Relaxed point defects in La4Pb2Bi (I-42d)

Each is one defect in a periodic cell, named by the atoms that it adds and removes. Nearby atoms may have rearranged, and its site needn't be the most stable one. Unless it was free, the lattice is the bulk crystal's, which may come from another functional.

One interstitial H atom (Bi6HLa24Pb12, net moment 3.7 μB), relaxed in r2SCAN+rVV10 with the lattice free:
43
Lattice="-9.8903 0 0 4.9451 4.9451 14.7104 0 19.7805 29.4208" pbc="T T T"
La -9.195 1.769 2.962
Pb -2.467 1.237 3.673
La -5.653 1.756 4.338
Pb 1.251 2.456 6.106
La -5.632 3.166 7.862
Pb -2.477 3.655 8.552
La 0.682 3.153 9.233
Pb -3.626 7.313 10.952
La -3.152 4.197 11.664
La -6.735 5.668 11.664
Bi 0.002 4.933 12.245
La -0.734 8.087 12.826
Pb -7.508 8.56 13.537
La -4.283 8.203 13.977
Bi -4.943 4.933 14.645
La 1.781 5.613 15.256
Pb -1.276 7.411 15.937
La 1.768 9.189 16.627
La -1.765 10.567 16.627
Bi -4.943 9.878 17.117
Bi 0.002 9.878 19.6
La 3.178 9.168 20.151
La -3.175 10.588 20.151
Pb -6.193 12.354 20.816
La -3.162 14.129 21.527
Bi 0.002 14.823 22.082
La 0.69 11.645 22.572
Pb -2.465 11.156 23.263
La 4.266 11.657 23.943
Bi -4.943 14.823 24.555
La -1.674 14.162 25.223
La -8.213 15.484 25.223
H 0.002 14.823 26.955
La -4.208 16.614 27.536
Pb 2.567 16.14 28.247
La -0.659 16.498 28.687
La -6.723 19.088 29.967
Pb -3.666 17.289 30.647
La -0.692 17.987 32.383
Pb 2.47 18.519 33.094
La -4.234 18 33.759
La -1.779 20.462 36.238
Pb 3.629 22.333 40.373
